Relaxed structures from a DFT study of a free-standing (100) film of 6 cation layers cut from monoclinic (P21/c) HfO2; at -3% biaxial strain, bare

They can include metastable forms, forms that only their symmetry keeps from distorting, and reference structures, such as a clean host or a free molecule. Many lattices were held, and may come from another functional. Learned potentials proposed many of the starting structures, and made any amorphous part.

A bulk crystal (HfO2), relaxed in r2SCAN+rVV10 with the lattice of the film's plane held:
{"group": "P2_1/c", "cell": {"a": 5.187, "b": 5.027, "c": 5.091, "beta": 98.9}, "sites": [["Hf", "4e", 0.2743, 0.0374, 0.2071], ["O", "4e", 0.0838, 0.1353, 0.8168], ["O", "4e", 0.4503, 0.7413, 0.9869]]}

A film (12 Hf and 24 O atoms), relaxed in r2SCAN+rVV10:
36
Lattice="5.0274 0 0 0 5.0915 0 0 0 28.5" pbc="T T F"
O 0.749 1.04 7.001
O 1.76 3.586 7.002
Hf 2.194 0.148 7.998
Hf 0.314 2.694 7.998
O 3.694 1.449 8.828
O 3.842 3.995 8.829
O 1.274 1.56 9.444
O 1.234 4.106 9.444
Hf 4.797 0.259 10.275
Hf 2.739 2.805 10.275
O 4.33 2.073 11.266
O 3.206 4.619 11.266
O 0.686 0.096 12.107
O 1.822 2.642 12.107
Hf 0.198 1.913 13.096
Hf 2.311 4.458 13.096
O 3.725 0.648 13.992
O 3.811 3.194 13.992
O 1.298 0.705 14.508
O 1.211 3.251 14.508
Hf 2.712 1.986 15.404
Hf 4.825 4.532 15.405
O 4.336 1.258 16.393
O 3.201 3.803 16.393
O 1.816 1.826 17.234
O 0.693 4.372 17.234
Hf 0.226 1.094 18.225
Hf 2.283 3.64 18.225
O 3.789 2.339 19.056
O 3.748 4.885 19.056
O 1.18 2.45 19.671
O 1.329 4.996 19.672
Hf 2.828 1.205 20.502
Hf 4.708 3.751 20.502
O 4.273 0.313 21.499
O 3.263 2.859 21.498

A film (12 Hf and 24 O atoms), relaxed in r2SCAN+rVV10:
36
Lattice="5.0274 0 0 0 5.0915 0 0 0 28.9" pbc="T T F"
O 0.758 1.015 7.023
O 1.77 3.56 7.024
Hf 2.204 0.123 8.019
Hf 0.324 2.669 8.019
O 3.703 1.424 8.849
O 3.852 3.97 8.849
O 1.285 1.535 9.465
O 1.244 4.081 9.466
Hf 4.807 0.234 10.296
Hf 2.748 2.781 10.295
O 4.343 2.052 11.281
O 3.217 4.594 11.288
O 0.699 0.074 12.128
O 1.838 2.615 12.129
Hf 0.202 1.893 13.11
Hf 2.322 4.435 13.118
O 3.735 0.627 14.011
O 3.821 3.17 14.015
O 1.298 0.686 14.537
O 1.208 3.233 14.513
Hf 2.715 1.965 15.398
Hf 4.85 4.521 15.453
O 3.125 3.86 16.322
O 4.295 1.23 16.448
O 1.727 1.909 17.196
O 0.546 4.322 17.347
Hf 2.407 3.592 18.165
Hf 0.258 1.095 18.287
O 3.827 2.388 18.938
O 1.826 0.063 19.317
O 1.396 2.562 19.854
O 4.33 0.101 19.981
Hf 2.92 1.384 20.715
Hf 0.514 4.008 20.966
O 4.117 2.734 21.643
O 1.753 0.183 21.877

A film (12 Hf and 24 O atoms), relaxed in r2SCAN+rVV10:
36
Lattice="5.0274 0 0 0 5.0915 0 0 0 28.5" pbc="T T F"
O 1.747 1.931 6.991
O 0.781 4.477 6.991
Hf 2.206 0.305 8
Hf 0.323 2.851 8
O 3.841 1.525 8.813
O 3.715 4.071 8.813
O 1.322 1.474 9.466
O 1.207 4.02 9.467
Hf 4.805 0.256 10.28
Hf 2.751 2.802 10.28
O 4.34 2.058 11.277
O 3.216 4.604 11.278
O 0.697 0.083 12.114
O 1.832 2.629 12.114
Hf 0.21 1.897 13.106
Hf 2.318 4.443 13.106
O 3.735 0.632 14.002
O 3.821 3.178 14.001
O 1.307 0.689 14.518
O 1.221 3.234 14.519
Hf 2.722 1.97 15.414
Hf 4.834 4.515 15.414
O 4.345 1.239 16.403
O 3.211 3.785 16.404
O 1.825 1.809 17.243
O 0.703 4.355 17.244
Hf 0.236 1.075 18.236
Hf 2.293 3.621 18.236
O 3.798 2.32 19.066
O 3.758 4.865 19.066
O 1.19 2.431 19.682
O 1.339 4.977 19.682
Hf 2.838 1.186 20.513
Hf 4.718 3.731 20.513
O 4.282 0.293 21.509
O 3.273 2.84 21.509
